Relaxed structures: P-421c Pd4Se(110) on P4/mmm TiAl(101)

2 cells of Pd4Se(110) on 6 of TiAl(101), with [001] along [010]; the film is strained by −0.4% and −1.1% in the plane and +1.0% along its normal. The learned potential PET-MAD placed the film on the substrate, for up to three pairs of terminations. DFT then relaxed up to 6 Å on each side of the interface, with the rest of the substrate held and the rest of the film rigid, and the same atoms of each slab alone.

The interface (30 Al, 64 Pd, 16 Se and 30 Ti atoms), relaxed in r2SCAN+rVV10:
140
Lattice="5.6124 0 0 0 14.8095 0 0 0 38.4" pbc="T T F"
Al 1.401 1.052 6.872
Al 4.207 1.052 6.872
Al 1.401 5.988 6.872
Al 4.207 5.988 6.872
Al 1.401 10.925 6.872
Al 4.207 10.925 6.872
Ti 2.805 3.506 6.993
Ti 5.611 3.506 6.993
Ti 2.805 8.443 6.993
Ti 5.611 8.443 6.993
Ti 2.805 13.379 6.993
Ti 5.611 13.379 6.993
Al 1.404 2.625 9.249
Al 4.21 2.625 9.249
Al 1.404 7.562 9.249
Al 4.21 7.562 9.249
Al 1.404 12.498 9.249
Al 4.21 12.498 9.249
Ti 2.805 0.156 9.273
Ti 5.611 0.156 9.273
Ti 2.805 5.093 9.273
Ti 5.611 5.093 9.273
Ti 2.805 10.029 9.273
Ti 5.611 10.029 9.273
Ti 0 1.746 11.562
Ti 2.806 1.746 11.562
Al 1.403 4.214 11.562
Al 4.209 4.214 11.562
Ti 0 6.683 11.562
Ti 2.806 6.683 11.562
Al 1.403 9.151 11.562
Al 4.209 9.151 11.562
Ti 0 11.619 11.562
Ti 2.806 11.619 11.562
Al 1.403 14.087 11.562
Al 4.209 14.087 11.562
Al 1.403 0.846 13.868
Al 4.211 0.848 13.872
Ti 2.808 3.306 13.854
Ti 5.612 3.317 13.854
Al 1.403 5.79 13.87
Al 4.21 5.789 13.869
Ti 2.805 8.237 13.877
Ti 5.611 8.239 13.878
Al 1.401 10.717 13.881
Al 4.21 10.715 13.88
Ti 0.001 13.175 13.867
Ti 2.806 13.175 13.867
Ti 0.003 4.937 16.124
Ti 2.808 4.923 16.102
Ti 2.804 9.855 16.141
Ti 0.009 14.796 16.131
Ti 2.806 14.793 16.134
Al 1.4 2.466 16.162
Al 4.189 2.475 16.177
Al 1.399 7.398 16.23
Al 4.216 7.402 16.221
Ti 5.609 9.855 16.155
Al 4.214 12.341 16.19
Al 1.402 12.35 16.203
Pd 5.59 1.623 18.099
Pd 2.797 11.496 18.125
Pd 2.744 1.615 18.171
Pd 1.414 4.078 18.199
Pd 4.215 4.126 18.218
Pd 2.832 6.541 18.156
Pd 0.002 6.559 18.233
Pd 0 11.466 18.154
Pd 4.202 13.944 18.239
Pd 1.367 9.022 18.289
Pd 4.17 9.027 18.295
Pd 1.385 13.95 18.279
Se 4.15 2.435 20.204
Se 1.249 5.4 20.324
Pd 1.491 10.878 20.459
Pd 4.226 12.098 20.487
Pd 3.111 0.139 20.597
Pd 5.506 8.126 20.642
Pd 0.308 0.808 20.67
Pd 4.509 5.478 20.736
Pd 2.497 7.531 20.669
Se 0.781 13.255 20.706
Se 3.596 9.665 20.806
Pd 2.135 2.835 21.463
Pd 5.109 3.056 22.313
Pd 2.385 5.434 22.443
Pd 5.279 10.284 22.411
Pd 2.436 12.905 22.382
Pd 0.686 0.109 23.295
Pd 3.495 0.86 23.292
Pd 0.686 7.514 23.295
Pd 3.495 8.265 23.292
Se 1.559 2.336 23.826
Se 4.361 6.036 23.825
Se 1.559 9.741 23.826
Se 4.361 13.441 23.825
Pd 3.494 3.808 24.358
Pd 0.687 4.564 24.358
Pd 3.494 11.213 24.358
Pd 0.687 11.969 24.358
Pd 5.233 1.82 25.32
Pd 2.423 6.554 25.318
Pd 5.233 9.225 25.32
Pd 2.423 13.959 25.318
Pd 2.424 1.815 26.087
Pd 5.231 6.557 26.085
Pd 2.424 9.22 26.087
Pd 5.231 13.962 26.085
Pd 0.686 3.799 27.059
Pd 3.494 4.575 27.057
Pd 0.686 11.204 27.059
Pd 3.494 11.979 27.057
Se 4.344 2.35 27.58
Se 1.54 6.023 27.578
Se 4.344 9.755 27.58
Se 1.54 13.428 27.578
Pd 3.51 0.116 28.058
Pd 0.704 0.852 28.058
Pd 3.51 7.52 28.058
Pd 0.704 8.257 28.058
Pd 2.449 2.821 29.104
Pd 5.258 5.555 29.105
Pd 2.449 10.226 29.104
Pd 5.258 12.96 29.105
Pd 5.328 2.758 29.795
Pd 2.518 5.618 29.796
Pd 5.328 10.162 29.795
Pd 2.518 13.023 29.796
Pd 0.663 0.13 30.776
Pd 3.47 0.847 30.774
Pd 0.663 7.535 30.776
Pd 3.47 8.251 30.774
Se 1.558 2.302 31.469
Se 4.36 6.076 31.459
Se 1.558 9.706 31.469
Se 4.36 13.481 31.459
Pd 3.535 3.756 31.592
Pd 0.726 4.617 31.594
Pd 3.535 11.16 31.592
Pd 0.726 12.021 31.594

The strained slab of P-421c Pd4Se(110) alone (64 Pd and 16 Se atoms), relaxed in r2SCAN+rVV10:
80
Lattice="5.6124 0 0 0 14.8095 0 0 0 26.88" pbc="T T F"
Pd 5.567 1.428 6.693
Pd 2.762 6.745 6.691
Pd 5.566 8.833 6.691
Pd 2.761 14.152 6.689
Pd 2.574 1.893 7.36
Pd 5.38 6.281 7.359
Pd 2.572 9.296 7.359
Pd 5.379 13.687 7.358
Pd 0.784 3.728 8.171
Pd 3.591 4.446 8.172
Pd 0.783 11.132 8.17
Pd 3.591 11.85 8.172
Se 4.537 2.237 8.69
Se 1.73 5.937 8.689
Se 4.536 9.641 8.689
Se 1.73 13.342 8.688
Pd 3.678 0.017 9.324
Pd 0.872 0.753 9.324
Pd 3.678 7.42 9.322
Pd 0.871 8.158 9.324
Pd 2.57 2.776 10.233
Pd 5.376 5.398 10.233
Pd 2.571 10.18 10.232
Pd 5.375 12.803 10.232
Pd 5.345 2.744 10.996
Pd 2.535 5.43 10.996
Pd 5.344 10.148 10.996
Pd 2.535 12.835 10.997
Pd 0.814 0.009 11.948
Pd 3.623 0.76 11.945
Pd 0.814 7.414 11.948
Pd 3.623 8.164 11.945
Se 1.687 2.236 12.48
Se 4.49 5.936 12.478
Se 1.687 9.641 12.48
Se 4.49 13.341 12.478
Pd 3.622 3.708 13.012
Pd 0.815 4.463 13.012
Pd 3.622 11.112 13.012
Pd 0.815 11.868 13.012
Pd 5.361 1.72 13.973
Pd 2.551 6.454 13.972
Pd 5.361 9.124 13.973
Pd 2.551 13.858 13.972
Pd 2.552 1.715 14.741
Pd 5.36 6.457 14.739
Pd 2.552 9.12 14.741
Pd 5.36 13.862 14.739
Pd 0.814 3.699 15.713
Pd 3.622 4.474 15.711
Pd 0.814 11.104 15.713
Pd 3.622 11.879 15.711
Se 4.473 2.25 16.233
Se 1.669 5.923 16.232
Se 4.473 9.655 16.233
Se 1.669 13.328 16.232
Pd 3.639 0.015 16.712
Pd 0.833 0.752 16.712
Pd 3.639 7.42 16.712
Pd 0.833 8.156 16.712
Pd 2.577 2.72 17.757
Pd 5.387 5.455 17.759
Pd 2.577 10.125 17.757
Pd 5.387 12.86 17.759
Pd 5.456 2.658 18.448
Pd 2.647 5.518 18.449
Pd 5.456 10.062 18.448
Pd 2.647 12.923 18.449
Pd 0.791 0.03 19.43
Pd 3.599 0.746 19.427
Pd 0.791 7.434 19.43
Pd 3.599 8.151 19.427
Se 1.686 2.201 20.122
Se 4.489 5.976 20.113
Se 1.686 9.606 20.122
Se 4.489 13.38 20.113
Pd 3.664 3.655 20.245
Pd 0.855 4.516 20.248
Pd 3.664 11.06 20.245
Pd 0.855 11.921 20.248

The interface (30 Al, 64 Pd, 16 Se and 30 Ti atoms), relaxed in r2SCAN+rVV10:
140
Lattice="5.6124 0 0 0 14.8095 0 0 0 38.4" pbc="T T F"
Al 1.401 1.052 6.822
Al 4.207 1.052 6.822
Al 1.401 5.988 6.822
Al 4.207 5.988 6.822
Al 1.401 10.925 6.822
Al 4.207 10.925 6.822
Ti 2.805 3.506 6.943
Ti 5.611 3.506 6.943
Ti 2.805 8.443 6.943
Ti 5.611 8.443 6.943
Ti 2.805 13.379 6.943
Ti 5.611 13.379 6.943
Ti 2.805 0.156 9.223
Ti 5.611 0.156 9.223
Al 1.404 2.625 9.199
Al 4.21 2.625 9.199
Ti 2.805 5.093 9.223
Ti 5.611 5.093 9.223
Al 1.404 7.562 9.199
Al 4.21 7.562 9.199
Ti 2.805 10.029 9.223
Ti 5.611 10.029 9.223
Al 1.404 12.498 9.199
Al 4.21 12.498 9.199
Ti 0 1.746 11.512
Ti 2.806 1.746 11.512
Al 1.403 4.214 11.512
Al 4.209 4.214 11.512
Ti 0 6.683 11.512
Ti 2.806 6.683 11.512
Al 1.403 9.151 11.512
Al 4.209 9.151 11.512
Ti 0 11.619 11.512
Ti 2.806 11.619 11.512
Al 1.403 14.087 11.512
Al 4.209 14.087 11.512
Al 1.404 0.853 13.826
Al 4.173 0.858 13.825
Ti 2.793 3.344 13.85
Ti 5.609 3.284 13.815
Ti 0.016 8.288 13.806
Ti 2.825 8.27 13.759
Al 1.383 10.733 13.836
Al 4.236 10.741 13.84
Ti 0.008 13.214 13.796
Ti 2.813 13.169 13.825
Al 1.407 5.792 13.852
Al 4.21 5.783 13.852
Al 4.287 7.348 16.035
Al 1.444 7.411 16.038
Ti 5.54 0.034 16.107
Al 1.434 2.422 16.129
Al 4.202 2.494 16.096
Ti 0.006 4.843 16.098
Ti 2.805 9.894 16.065
Al 1.418 12.272 16.081
Al 4.238 12.349 16.103
Ti 2.737 14.756 16.084
Ti 5.581 9.838 16.219
Ti 2.776 4.959 16.294
Pd 0.171 6.485 17.926
Pd 2.97 8.243 17.893
Pd 3.07 1.478 17.982
Pd 0.254 13.258 17.977
Pd 4.044 11.228 18.296
Pd 1.27 3.502 18.367
Pd 4.223 4.164 18.399
Pd 1.395 10.554 18.355
Se 2.328 5.572 19.312
Se 5.147 1.891 19.398
Se 5.116 9.216 19.352
Se 2.345 12.855 19.388
Pd 1.355 0.298 19.781
Pd 4.165 14.447 19.784
Pd 1.4 7.772 20.045
Pd 4.201 7.036 20.053
Pd 3.084 2.381 20.714
Pd 0.339 4.974 20.716
Pd 3.133 9.845 20.723
Pd 0.296 12.4 20.733
Pd 0.343 2.363 21.602
Pd 3.142 4.992 21.563
Pd 0.327 9.798 21.582
Pd 3.146 12.45 21.614
Pd 4.197 0.377 22.483
Pd 1.389 14.434 22.488
Pd 1.405 6.977 22.601
Pd 4.208 7.822 22.61
Se 5.071 5.538 23.038
Se 2.267 9.263 23.045
Se 2.294 1.849 23.063
Se 5.099 12.957 23.064
Pd 4.214 3.32 23.585
Pd 1.408 4.076 23.585
Pd 4.214 10.725 23.585
Pd 1.408 11.481 23.585
Pd 0.341 1.332 24.546
Pd 3.144 6.066 24.545
Pd 0.341 8.737 24.546
Pd 3.144 13.471 24.545
Pd 3.144 1.328 25.313
Pd 0.339 6.07 25.311
Pd 3.144 8.733 25.313
Pd 0.339 13.474 25.311
Pd 1.406 3.324 26.275
Pd 4.216 4.075 26.272
Pd 1.406 10.729 26.275
Pd 4.216 11.479 26.272
Se 5.082 1.846 26.805
Se 2.28 5.551 26.807
Se 5.082 9.251 26.805
Se 2.28 12.956 26.807
Pd 1.417 0.392 27.218
Pd 4.224 7.005 27.218
Pd 1.417 7.797 27.218
Pd 4.224 14.409 27.218
Pd 3.319 2.22 28.521
Pd 0.516 5.178 28.518
Pd 3.319 9.624 28.521
Pd 0.516 12.582 28.518
Pd 0.608 2.403 28.892
Pd 3.419 4.996 28.893
Pd 0.608 9.808 28.892
Pd 3.419 12.401 28.893
Pd 4.9 0.131 29.761
Pd 2.093 7.27 29.76
Pd 4.9 7.536 29.761
Pd 2.093 14.675 29.76
Pd 4.795 3.608 30.848
Pd 1.989 3.792 30.839
Pd 4.795 11.012 30.848
Pd 1.989 11.197 30.839
Se 3.305 1.627 31.084
Se 0.497 5.769 31.082
Se 3.305 9.032 31.084
Se 0.497 13.174 31.082
Pd 0.808 1.45 31.573
Pd 3.61 5.955 31.575
Pd 0.808 8.855 31.573
Pd 3.61 13.36 31.575

The strained slab of P-421c Pd4Se(110) alone (64 Pd and 16 Se atoms), relaxed in r2SCAN+rVV10:
80
Lattice="5.6124 0 0 0 14.8095 0 0 0 26.88" pbc="T T F"
Pd 3.635 1.493 6.835
Pd 0.83 5.923 6.838
Pd 3.637 8.903 6.837
Pd 0.83 13.334 6.837
Se 0.491 1.663 7.245
Se 0.491 9.074 7.25
Se 3.296 5.749 7.254
Se 3.297 13.16 7.251
Pd 1.99 3.591 7.593
Pd 4.799 3.822 7.592
Pd 1.991 11.002 7.592
Pd 4.798 11.233 7.593
Pd 2.061 0.18 8.571
Pd 4.866 7.243 8.568
Pd 2.06 7.585 8.567
Pd 4.867 14.651 8.572
Pd 3.411 2.409 9.504
Pd 0.602 5.012 9.504
Pd 3.409 9.815 9.503
Pd 0.604 12.418 9.504
Pd 0.501 2.22 9.83
Pd 3.306 5.203 9.829
Pd 0.5 9.625 9.829
Pd 3.307 12.609 9.829
Pd 4.243 0.406 11.147
Pd 1.436 7.018 11.142
Pd 4.243 7.811 11.144
Pd 1.436 14.423 11.144
Se 2.265 1.878 11.571
Se 5.07 5.544 11.572
Se 2.265 9.283 11.571
Se 5.07 12.949 11.572
Pd 4.236 3.333 12.099
Pd 1.429 4.088 12.099
Pd 4.236 10.737 12.099
Pd 1.429 11.493 12.099
Pd 0.362 1.344 13.06
Pd 3.165 6.078 13.059
Pd 0.362 8.749 13.06
Pd 3.165 13.483 13.059
Pd 3.166 1.34 13.827
Pd 0.361 6.082 13.825
Pd 3.166 8.745 13.827
Pd 0.361 13.486 13.825
Pd 1.428 3.336 14.789
Pd 4.237 4.087 14.786
Pd 1.428 10.741 14.789
Pd 4.237 11.492 14.786
Se 5.104 1.859 15.319
Se 2.301 5.563 15.321
Se 5.104 9.263 15.319
Se 2.301 12.968 15.321
Pd 1.438 0.404 15.732
Pd 4.246 7.017 15.732
Pd 1.438 7.809 15.732
Pd 4.246 14.422 15.732
Pd 3.341 2.232 17.035
Pd 0.538 5.19 17.033
Pd 3.341 9.637 17.035
Pd 0.538 12.595 17.033
Pd 0.629 2.416 17.406
Pd 3.441 5.008 17.407
Pd 0.629 9.82 17.406
Pd 3.441 12.413 17.407
Pd 4.922 0.143 18.275
Pd 2.115 7.282 18.274
Pd 4.922 7.548 18.275
Pd 2.115 14.687 18.274
Pd 4.817 3.62 19.362
Pd 2.01 3.805 19.353
Pd 4.817 11.025 19.362
Pd 2.01 11.209 19.353
Se 3.326 1.639 19.598
Se 0.518 5.781 19.596
Se 3.326 9.044 19.598
Se 0.518 13.186 19.596
Pd 0.83 1.463 20.087
Pd 3.631 5.967 20.089
Pd 0.83 8.867 20.087
Pd 3.631 13.372 20.089
